Relaxed surfaces of FeIr3 (I4/mmm)

Miller indices refer to the conventional cell with roughly a = 3.8 Å, c = 7.6 Å. A slab's termination, or an adsorbate's site, needn't be the most stable one. Unless it was free, the lattice is the bulk crystal's, which may come from another functional.

A (112) slab (5 Fe and 15 Ir atoms, net moment 18.2 μB), relaxed in r2SCAN:
20
Lattice="4.6541 0 0 0 5.3919 0 0 0 23.1103" pbc="T T F"
Fe 0.001 0 7.156
Ir 2.346 1.358 7.218
Ir 4.631 2.696 7.237
Ir 2.346 4.034 7.218
Fe 3.078 2.696 9.349
Ir 3.104 0 9.35
Ir 0.771 1.338 9.363
Ir 0.771 4.053 9.363
Fe 1.531 0 11.555
Ir 3.858 1.345 11.555
Ir 1.531 2.696 11.555
Ir 3.858 4.047 11.555
Ir 2.29 1.338 13.748
Ir 2.29 4.053 13.748
Ir 4.611 0 13.76
Fe 4.637 2.696 13.761
Ir 0.715 1.358 15.893
Ir 3.084 2.696 15.873
Ir 0.715 4.034 15.893
Fe 3.06 0 15.954

A (213) slab (16 Fe and 48 Ir atoms, net moment 59.1 μB), relaxed in r2SCAN:
64
Lattice="4.6541 0 0 -1.5307 16.7623 0 0 0 25.6303" pbc="T T F"
Fe 0.03 0.135 7.334
Ir 2.32 1.384 7.646
Ir -0.757 9.784 7.697
Ir -0.032 2.639 7.982
Ir 1.546 11.014 7.982
Ir 2.335 3.919 8.299
Ir -0.75 12.312 8.286
Fe -0.016 5.236 8.581
Fe 1.555 13.597 8.552
Ir -0.783 14.877 8.894
Ir 2.314 6.481 8.994
Ir 1.533 16.15 9.217
Ir -0.053 7.77 9.277
Ir 0.769 0.716 9.649
Ir 2.296 9.06 9.578
Fe 3.067 2.032 10.009
Fe -0.006 10.415 10.005
Ir 0.766 3.35 10.386
Ir 2.349 11.731 10.353
Ir 3.093 4.645 10.717
Ir 0.016 13.032 10.703
Ir 2.336 14.319 11.025
Ir 0.767 5.932 11.082
Fe 3.093 7.237 11.394
Fe 0.002 15.625 11.384
Ir 3.849 0.145 11.737
Ir 0.775 8.527 11.754
Ir 1.525 1.443 12.129
Ir 3.093 9.813 12.08
Ir 3.848 2.743 12.48
Ir 0.777 11.133 12.452
Fe 1.519 4.052 12.83
Fe 3.104 12.43 12.801
Ir 3.846 5.35 13.178
Ir 0.775 13.74 13.151
Ir 3.098 15.04 13.501
Ir 1.53 6.67 13.55
Ir 3.848 7.956 13.876
Ir 0.774 16.338 13.894
Fe -0.033 0.858 14.246
Fe 1.53 9.246 14.236
Ir -0.798 10.551 14.548
Ir 2.287 2.164 14.605
Ir -0.047 3.451 14.927
Ir 1.53 11.838 14.914
Ir -0.797 13.133 15.244
Ir 2.274 4.752 15.277
Fe -0.025 6.068 15.625
Fe 1.556 14.45 15.622
Ir -0.8 15.767 15.981
Ir 2.327 7.423 16.053
Ir 3.09 0.333 16.413
Ir 0.022 8.713 16.354
Ir 2.309 10.002 16.636
Ir 0.752 1.606 16.736
Fe -0.015 11.247 17.049
Fe 3.068 2.886 17.078
Ir 0.719 4.171 17.345
Ir 2.288 12.563 17.331
Ir 3.077 5.469 17.649
Ir 0.001 13.844 17.649
Ir 0.726 6.699 17.933
Ir 2.303 15.099 17.984
Fe -0.061 16.348 18.297

A (111) slab (18 Fe and 54 Ir atoms, net moment 66.6 μB), relaxed in r2SCAN:
72
Lattice="5.3919 0 0 0 16.1042 0 0 0 25.7516" pbc="T T F"
Ir 1.346 5.709 7.28
Ir 4.046 5.709 7.28
Fe 2.696 3.537 7.803
Ir 0 3.538 7.915
Fe 0 11.532 7.885
Ir 2.696 11.533 7.997
Ir 1.334 1.361 8.487
Ir 4.058 1.361 8.487
Ir 1.347 9.394 8.503
Ir 4.045 9.394 8.503
Ir 2.696 7.137 9.045
Fe 0 7.185 8.98
Fe 2.696 15.219 9.036
Ir 0 15.206 9.151
Ir 1.335 13.023 9.599
Ir 4.057 13.023 9.599
Ir 1.356 4.913 9.733
Ir 4.035 4.913 9.733
Ir 2.696 2.674 10.346
Ir 0 10.72 10.341
Fe 0 2.648 10.362
Fe 2.696 10.686 10.368
Ir 1.362 0.435 10.968
Ir 4.03 0.435 10.968
Ir 1.35 8.452 11.007
Ir 4.042 8.452 11.007
Ir 0 6.226 11.627
Fe 2.696 6.235 11.604
Fe 0 14.287 11.595
Ir 2.696 14.289 11.599
Ir 1.345 12.069 12.216
Ir 4.047 12.069 12.216
Ir 1.349 4.004 12.257
Ir 4.043 4.004 12.257
Ir 0 1.769 12.876
Fe 2.696 1.769 12.876
Fe 0 9.822 12.876
Ir 2.696 9.822 12.876
Ir 1.345 7.574 13.536
Ir 4.047 7.574 13.536
Ir 1.349 15.639 13.494
Ir 4.043 15.639 13.494
Ir 0 13.417 14.125
Fe 2.696 13.408 14.147
Fe 0 5.356 14.156
Ir 2.696 5.354 14.152
Ir 1.35 11.191 14.744
Ir 4.042 11.191 14.744
Ir 1.362 3.104 14.783
Ir 4.03 3.104 14.783
Fe 0 0.891 15.39
Ir 2.696 0.865 15.405
Ir 0 8.923 15.41
Fe 2.696 8.957 15.384
Ir 1.356 14.73 16.018
Ir 4.035 14.73 16.018
Ir 1.335 6.62 16.153
Ir 4.057 6.62 16.153
Ir 0 4.437 16.601
Fe 2.696 4.424 16.716
Ir 2.696 12.506 16.706
Fe 0 12.458 16.771
Ir 1.347 10.249 17.248
Ir 4.045 10.249 17.248
Ir 1.334 2.178 17.264
Ir 4.058 2.178 17.264
Ir 0 0 17.836
Ir 2.696 8.11 17.755
Fe 2.696 0.002 17.949
Fe 0 8.111 17.867
Ir 1.346 13.934 18.471
Ir 4.046 13.934 18.471

A (110) slab (8 Fe and 24 Ir atoms, net moment 29.9 μB), relaxed in r2SCAN:
32
Lattice="5.3919 0 0 0 7.5874 0 0 0 25.1039" pbc="T T F"
Ir 1.348 5.691 7.346
Ir 4.044 5.691 7.346
Fe 0 0.005 8.515
Fe 2.696 3.789 8.515
Ir 0 3.823 8.627
Ir 2.696 7.558 8.627
Ir 1.348 1.897 9.752
Ir 4.044 1.897 9.752
Ir 1.348 5.691 9.92
Ir 4.044 5.691 9.92
Ir 0 0.01 11.222
Fe 2.696 0.009 11.225
Fe 0 3.784 11.225
Ir 2.696 3.784 11.222
Ir 1.348 1.897 12.514
Ir 4.044 1.897 12.514
Ir 1.348 5.691 12.59
Ir 4.044 5.691 12.59
Ir 0 3.803 13.882
Fe 2.696 3.803 13.879
Fe 0 7.578 13.879
Ir 2.696 7.578 13.882
Ir 1.348 1.897 15.184
Ir 4.044 1.897 15.184
Ir 1.348 5.691 15.351
Ir 4.044 5.691 15.351
Ir 0 0.029 16.477
Ir 2.696 3.764 16.477
Fe 0 3.798 16.588
Fe 2.696 7.583 16.588
Ir 1.348 1.897 17.758
Ir 4.044 1.897 17.758
